Relaxed point defects in MnFe3Co4 (Im-3m)

Each is one defect in a periodic cell, named by the atoms that it adds and removes. Nearby atoms may have rearranged, and its site needn't be the most stable one. Unless it was free, the lattice is the bulk crystal's, which may come from another functional.

One Mn vacancy (Co32Fe24Mn7, net moment 150.3 μB), relaxed in r2SCAN:
63
Lattice="5.6876 5.6876 -5.6876 5.6876 5.6876 5.6876 5.6876 -5.6876 5.6876" pbc="T T T"
Co 4.297 4.297 -4.288
Fe 5.733 5.733 -2.859
Mn 2.845 2.845 -2.838
Fe 5.685 2.849 -2.839
Co 4.259 1.423 -1.415
Co 7.115 1.424 -1.422
Co 4.269 4.268 -1.424
Co 7.111 4.273 -1.428
Co 7.105 7.105 -1.396
Co 0.02 0.019 0.02
Fe 2.828 0.045 0.045
Fe 2.818 2.818 0.029
Fe 5.692 2.848 -0.002
Fe 8.537 2.848 -0.003
Mn 5.684 5.684 0.004
Fe 8.536 5.685 0.004
Fe 8.535 8.535 0
Co 4.259 -1.415 1.423
Co 7.115 -1.422 1.424
Co 4.291 1.417 1.418
Co 7.119 1.423 1.423
Co 9.982 1.391 1.391
Co 4.257 4.257 1.429
Co 7.111 4.265 1.428
Co 9.96 4.259 1.423
Co 7.11 7.11 1.432
Co 9.953 7.115 1.424
Mn 2.845 -2.838 2.845
Fe 5.685 -2.839 2.85
Fe 2.818 0.029 2.818
Fe 5.692 -0.002 2.848
Fe 8.537 -0.003 2.848
Mn 2.786 2.786 2.786
Fe 5.688 2.847 2.848
Mn 8.537 2.845 2.845
Fe 11.404 2.818 2.818
Fe 5.685 5.685 2.825
Fe 8.536 5.685 2.85
Fe 11.373 5.691 2.848
Co 4.297 -4.288 4.297
Co 4.269 -1.424 4.269
Co 7.111 -1.428 4.273
Co 4.257 1.429 4.257
Co 7.111 1.428 4.266
Co 9.96 1.423 4.259
Co 4.292 4.292 4.292
Co 7.087 4.297 4.297
Co 9.951 4.268 4.269
Co 12.805 4.257 4.257
Co 7.079 7.079 4.295
Fe 5.733 -2.86 5.733
Mn 5.684 0.004 5.684
Fe 8.536 0.004 5.685
Fe 5.685 2.825 5.685
Fe 8.536 2.849 5.685
Fe 11.373 2.848 5.692
Mn 11.38 5.684 5.684
Fe 14.2 5.685 5.685
Co 7.105 -1.396 7.105
Co 7.11 1.432 7.11
Co 9.953 1.424 7.115
Co 7.079 4.295 7.079
Fe 8.535 0 8.535

One Fe vacancy (Co32Fe23Mn8, net moment 149.6 μB), relaxed in r2SCAN:
63
Lattice="5.6876 5.6876 -5.6876 5.6876 5.6876 5.6876 5.6876 -5.6876 5.6876" pbc="T T T"
Mn 2.85 2.84 -2.837
Fe 5.686 2.846 -2.845
Fe 5.684 5.677 -2.846
Co 1.426 1.422 -1.417
Co 7.117 1.447 -1.427
Co 9.951 1.421 -1.418
Co 7.111 4.271 -1.42
Co 9.953 4.27 -1.421
Co 9.942 7.123 -1.42
Fe 2.851 0.001 0.001
Mn 11.379 0.008 0.008
Fe 2.848 2.842 0.007
Fe 5.686 2.844 0.005
Fe 8.536 2.845 0.005
Fe 8.532 5.692 0.002
Mn 11.37 5.694 0.001
Fe 11.377 8.531 0.005
Co 1.426 -1.417 1.422
Co 7.117 -1.427 1.447
Co 9.951 -1.418 1.421
Co 4.265 1.424 1.424
Co 7.111 1.412 1.412
Co 9.968 1.437 1.437
Co 12.789 1.441 1.441
Co 7.109 4.268 1.422
Co 9.964 4.258 1.435
Co 12.773 4.256 1.421
Co 9.954 7.11 1.425
Co 12.798 7.106 1.428
Mn 2.85 -2.837 2.84
Fe 5.686 -2.845 2.846
Fe 2.848 0.007 2.842
Fe 5.686 0.005 2.844
Fe 8.536 0.005 2.845
Fe 5.685 2.843 2.843
Mn 8.516 2.839 2.839
Fe 8.534 5.692 2.841
Co 11.389 2.87 2.87
Mn 14.172 2.9 2.9
Fe 11.414 5.663 2.872
Fe 14.189 5.669 2.883
Co 9.953 4.241 4.241
Co 7.111 -1.42 4.271
Co 9.953 -1.421 4.27
Co 7.109 1.422 4.268
Co 9.964 1.435 4.258
Co 12.773 1.421 4.256
Co 4.29 4.275 4.275
Co 7.113 4.269 4.269
Co 9.966 7.098 4.267
Mn 11.426 5.642 5.642
Fe 14.187 5.645 5.645
Fe 5.684 -2.846 5.677
Fe 8.532 0.002 5.692
Mn 11.37 0.001 5.694
Fe 8.534 2.841 5.692
Fe 11.414 2.872 5.663
Fe 14.189 2.883 5.669
Co 9.942 -1.42 7.123
Co 9.954 1.425 7.11
Co 12.798 1.428 7.106
Co 9.966 4.267 7.098
Fe 11.377 0.005 8.531

One Co vacancy (Co31Fe24Mn8, net moment 149 μB), relaxed in r2SCAN:
63
Lattice="5.6876 5.6876 -5.6876 5.6876 5.6876 5.6876 5.6876 -5.6876 5.6876" pbc="T T T"
Co 4.276 4.276 -4.266
Fe 5.727 5.727 -2.872
Mn 2.849 2.849 -2.847
Fe 5.685 2.845 -2.84
Co 4.262 1.422 -1.418
Co 4.266 4.266 -1.422
Co 7.109 4.269 -1.425
Co 7.103 7.103 -1.398
Fe 2.816 0.039 0.039
Fe 2.805 2.805 0.028
Fe 5.687 2.847 -0.004
Fe 8.532 2.847 -0.003
Mn 5.682 5.682 0.003
Fe 8.534 5.684 -0.001
Fe 8.535 8.535 -0.003
Mn 0.053 0.053 0.053
Co 4.262 -1.418 1.422
Co 4.29 1.416 1.416
Co 7.109 1.422 1.422
Co 9.929 1.428 1.428
Co 4.255 4.255 1.422
Co 7.108 4.266 1.423
Co 9.957 4.262 1.422
Co 7.109 7.109 1.422
Co 9.953 7.111 1.42
Mn 2.849 -2.847 2.849
Fe 5.685 -2.84 2.845
Fe 2.805 0.028 2.805
Fe 5.687 -0.004 2.847
Fe 8.532 -0.003 2.847
Mn 2.79 2.79 2.79
Fe 5.685 2.847 2.847
Mn 8.529 2.849 2.849
Fe 11.403 2.805 2.805
Fe 5.684 5.684 2.846
Fe 8.535 5.685 2.845
Fe 11.371 5.687 2.847
Co 7.116 7.116 4.242
Co 4.276 -4.266 4.276
Co 4.266 -1.422 4.266
Co 7.109 -1.425 4.269
Co 4.255 1.422 4.255
Co 7.108 1.423 4.266
Co 9.957 1.422 4.262
Co 4.266 4.266 4.266
Co 7.109 4.276 4.276
Co 9.953 4.266 4.266
Co 12.797 4.255 4.255
Co 12.798 7.108 4.266
Fe 5.727 -2.872 5.727
Mn 5.682 0.003 5.682
Fe 8.534 -0.001 5.684
Fe 5.684 2.846 5.684
Fe 8.535 2.845 5.685
Fe 11.371 2.847 5.687
Mn 11.378 5.682 5.682
Fe 14.221 5.684 5.684
Co 7.103 -1.398 7.103
Co 7.109 1.422 7.109
Co 9.953 1.42 7.111
Co 7.116 4.242 7.116
Co 12.798 4.266 7.108
Fe 8.535 -0.003 8.535
